Relaxed structures: In0.125Ga0.875As/Al0.75Ga0.25As on AlAs0.9375P0.0625(001)

Each layer is strained to the substrate's lattice, and an alloy is one quasirandom cell.

Bulk Al0.75Ga0.25As, strained in its (001) plane (12 Al, 16 As and 4 Ga atoms), relaxed in r2SCAN+rVV10:
32
Lattice="7.9946 0 0 0 7.9946 0 0 0 11.3425" pbc="T T T"
Al 7.993 0 0.708
Ga 3.998 3.997 0.708
Al 7.993 3.998 0.705
Al 3.999 7.994 0.712
As 1.999 0.001 2.127
As 5.996 0 2.129
As 1.997 3.996 2.128
As 5.997 3.997 2.129
Al 1.999 1.998 3.546
Al 5.996 1.998 3.545
Al 1.998 5.997 3.546
Al 5.996 5.997 3.545
As 0 2 4.961
As 3.998 1.999 4.96
As 3.998 5.996 4.962
As 7.993 5.995 4.963
Al 0.001 0.002 6.378
Ga 3.998 0.001 6.382
Al 0.001 3.996 6.378
Ga 3.997 3.996 6.383
As 1.998 0 7.8
As 1.996 3.998 7.798
As 5.999 4 7.798
As 5.998 7.992 7.799
Al 2.001 2.001 9.211
Ga 5.993 2 9.214
Al 2.001 5.995 9.215
Al 5.993 5.994 9.219
As 0.002 1.998 10.632
As 3.995 1.996 10.634
As 0 5.996 10.631
As 3.996 5.998 10.634

A superlattice of the two layers (19 Al, 48 As, 25 Ga and 4 In atoms), relaxed in r2SCAN:
96
Lattice="7.9946 0 0 0 7.9946 0 0 0 34.2779" pbc="T T T"
Ga 0.024 4.021 0.713
Ga 3.977 4.018 0.725
In 0.025 7.979 0.708
Ga 3.97 7.975 0.728
As 6.001 4.093 2.089
As 1.998 4.002 2.187
As 5.906 7.897 2.17
As 2.084 0.003 2.269
Ga 2.016 2.018 3.649
In 5.987 2.019 3.626
Ga 2.012 5.983 3.645
Ga 5.982 5.977 3.634
As 0.089 1.999 5.133
As 4 5.98 5.074
As 7.993 5.995 5.053
As 3.916 2.007 5.154
Ga 0.016 4.012 6.509
Ga 3.986 4.01 6.509
Ga 0.015 7.978 6.509
Ga 3.985 7.975 6.512
As 5.997 -0.001 7.92
As 2.014 4.01 7.92
As 5.985 3.997 7.899
As 2 7.981 7.941
Ga 2.015 2.013 9.332
Ga 5.981 2.012 9.331
Ga 2.013 5.983 9.331
Ga 5.979 5.982 9.329
As 0.002 2.085 10.708
As 0.01 5.913 10.687
As 3.997 1.995 10.788
As 3.983 5.998 10.767
Ga 0.021 4.014 12.191
Ga 3.985 4.01 12.195
In 0.023 7.984 12.216
Ga 3.98 7.98 12.209
As 6 4.083 13.57
As 2.003 3.997 13.654
As 5.901 7.902 13.672
As 2.097 0.005 13.756
Ga 2.026 2.026 15.13
In 5.984 2.024 15.13
Ga 2.02 5.973 15.118
Ga 5.976 5.965 15.116
As 0.001 5.99 16.523
As 0.102 2.001 16.62
As 3.997 5.97 16.564
As 3.909 2.015 16.66
Al 0.02 4.017 17.983
Ga 3.979 4.015 18.031
Al 0.02 7.971 17.975
Al 3.979 7.97 17.992
As 1.985 4.019 19.441
As 6.01 3.999 19.399
As 1.996 7.968 19.421
As 6 7.989 19.379
Al 1.995 1.993 20.814
Al 5.999 1.993 20.804
Al 5.999 5.999 20.812
Al 1.994 5.999 20.858
As 3.999 1.997 22.22
As 7.991 1.996 22.225
As 4.008 5.996 22.237
As 7.981 5.997 22.245
Ga 4 0.004 23.649
Al 7.991 0.005 23.643
Ga 4 3.993 23.649
Al 7.991 3.991 23.643
As 1.993 0.001 25.056
As 1.993 3.998 25.06
As 5.999 3.998 25.064
As 6 7.993 25.059
Al 1.995 1.997 26.466
Ga 5.994 1.996 26.469
Al 1.995 5.999 26.471
Al 5.994 5.998 26.476
As 3.995 1.985 27.873
As 7.993 1.997 27.889
As 3.995 6.012 27.878
As 7.992 6 27.894
Al 4.001 0.004 29.311
Al 7.988 0.005 29.313
Ga 3.999 3.994 29.259
Al 7.986 3.995 29.3
As 2 0.015 30.722
As 5.992 0.005 30.742
As 2.017 3.987 30.681
As 5.97 3.996 30.7
Al 2.02 2.02 32.134
Al 5.97 2.019 32.143
Al 2.017 5.979 32.087
Al 5.968 5.979 32.131
As 0.002 2.099 33.497
As 0.018 5.902 33.454
As 3.991 1.999 33.597
As 3.968 5.997 33.555
